Relaxed crystal structures

Rh3PbGe2 (P6/mmm), relaxed in r2SCAN:
{"group": "P6/mmm", "cell": {"a": 5.603, "c": 3.875}, "sites": [["Rh", "3f", 0.5, 0, 0], ["Pb", "1a", 0, 0, 0], ["Ge", "2d", "1/3", "2/3", 0.5]]}

Rh3PbGe2 (P-62m), relaxed in r2SCAN:
{"group": "P-62m", "cell": {"a": 5.612, "c": 3.867}, "sites": [["Rh", "3f", 0.4828, 0, 0], ["Pb", "1a", 0, 0, 0], ["Ge", "2d", "1/3", "2/3", 0.5]]}

Ni3GaGe2 (P6/mmm), relaxed in r2SCAN:
{"group": "P6/mmm", "cell": {"a": 4.964, "c": 3.89}, "sites": [["Ni", "3f", 0.5, 0, 0], ["Ga", "1a", 0, 0, 0], ["Ge", "2d", "1/3", "2/3", 0.5]]}

Ni3InGaGe (P-6m2), relaxed in r2SCAN:
{"group": "P-6m2", "cell": {"a": 5.142, "c": 3.857}, "sites": [["Ni", "3j", 0.4988, 0.5012, 0], ["In", "1a", 0, 0, 0], ["Ge", "1d", "1/3", "2/3", 0.5], ["Ga", "1f", "2/3", "1/3", 0.5]]}

Ni3InGeSi (P-6m2), relaxed in r2SCAN:
{"group": "P-6m2", "cell": {"a": 5.136, "c": 3.743}, "sites": [["Ni", "3j", 0.4969, 0.5031, 0], ["In", "1a", 0, 0, 0], ["Si", "1d", "1/3", "2/3", 0.5], ["Ge", "1f", "2/3", "1/3", 0.5]]}

Ni3ZnGaGe (P-6m2), relaxed in r2SCAN:
{"group": "P-6m2", "cell": {"a": 4.966, "c": 3.877}, "sites": [["Ni", "3j", 0.4993, 0.5007, 0], ["Zn", "1a", 0, 0, 0], ["Ge", "1d", "1/3", "2/3", 0.5], ["Ga", "1f", "2/3", "1/3", 0.5]]}

Ni3CuGe2 (P6/mmm), relaxed in PBEsol:
{"group": "P6/mmm", "cell": {"a": 4.938, "c": 3.823}, "sites": [["Ni", "3f", 0.5, 0, 0], ["Cu", "1a", 0, 0, 0], ["Ge", "2d", "1/3", "2/3", 0.5]]}

Ni3CdGaGe (P-6m2), relaxed in r2SCAN:
{"group": "P-6m2", "cell": {"a": 5.165, "c": 3.806}, "sites": [["Ni", "3j", 0.4987, 0.5013, 0], ["Cd", "1a", 0, 0, 0], ["Ge", "1d", "1/3", "2/3", 0.5], ["Ga", "1f", "2/3", "1/3", 0.5]]}

CoNi2Ga2Ge (Amm2), relaxed in PBEsol:
{"group": "Amm2", "cell": {"a": 3.897, "b": 4.853, "c": 8.647}, "sites": [["Ga", "2a", 0, 0, 0], ["Co", "2a", 0, 0, 0.4983], ["Ni", "4d", 0, 0.2493, 0.2498], ["Ge", "2b", 0.5, 0, 0.3406], ["Ga", "2b", 0.5, 0, 0.6611]]}

Co2NiGaGe2 (Cmmm), relaxed in PBEsol:
{"group": "Cmmm", "cell": {"a": 5.016, "b": 8.46, "c": 3.815}, "sites": [["Ga", "2a", 0, 0, 0], ["Ni", "2b", 0.5, 0, 0], ["Co", "4e", 0.25, 0.25, 0], ["Ge", "4j", 0, 0.3263, 0.5]]}

CoNi2Ga2Ge (Amm2), relaxed in r2SCAN:
{"group": "Amm2", "cell": {"a": 3.906, "b": 4.864, "c": 8.672}, "sites": [["Ga", "2a", 0, 0, 0], ["Co", "2a", 0, 0, 0.4983], ["Ni", "4d", 0, 0.2492, 0.2498], ["Ge", "2b", 0.5, 0, 0.3407], ["Ga", "2b", 0.5, 0, 0.661]]}

CoNi2Ga2Ge (P212121), relaxed in r2SCAN:
{"group": "P2_12_12_1", "cell": {"a": 4.604, "b": 4.615, "c": 13.758}, "sites": [["Co", "4a", 0.1152, 0.1217, 0.3747], ["Ni", "4a", 0.1066, 0.0982, 0.7006], ["Ni", "4a", 0.1072, 0.1103, 0.0349], ["Ga", "4a", 0.0883, 0.6053, 0.3], ["Ga", "4a", 0.0989, 0.585, 0.6394], ["Ge", "4a", 0.0889, 0.5851, 0.9684]]}

CoNi2Ga2Ge (Cmmm), relaxed in r2SCAN:
{"group": "Cmmm", "cell": {"a": 4.866, "b": 8.672, "c": 7.811}, "sites": [["Ga", "4k", 0, 0, 0.2566], ["Co", "4l", 0, 0.5, 0.2438], ["Ni", "8m", 0.25, 0.25, 0.2457], ["Ge", "4i", 0, 0.3394, 0], ["Ga", "4j", 0, 0.3401, 0.5]]}

CoNi2Ga2Ge (Ama2), relaxed in r2SCAN:
{"group": "Ama2", "cell": {"a": 7.805, "b": 4.968, "c": 8.498}, "sites": [["Ga", "4b", 0.25, -0.0049, 0], ["Ni", "4b", 0.25, -0.0059, 0.4997], ["Co", "4b", 0.25, 0.2432, 0.2505], ["Ni", "4b", 0.25, 0.7459, 0.2508], ["Ge", "4a", 0, 0, 0.3289], ["Ga", "4a", 0, 0, 0.6698]]}
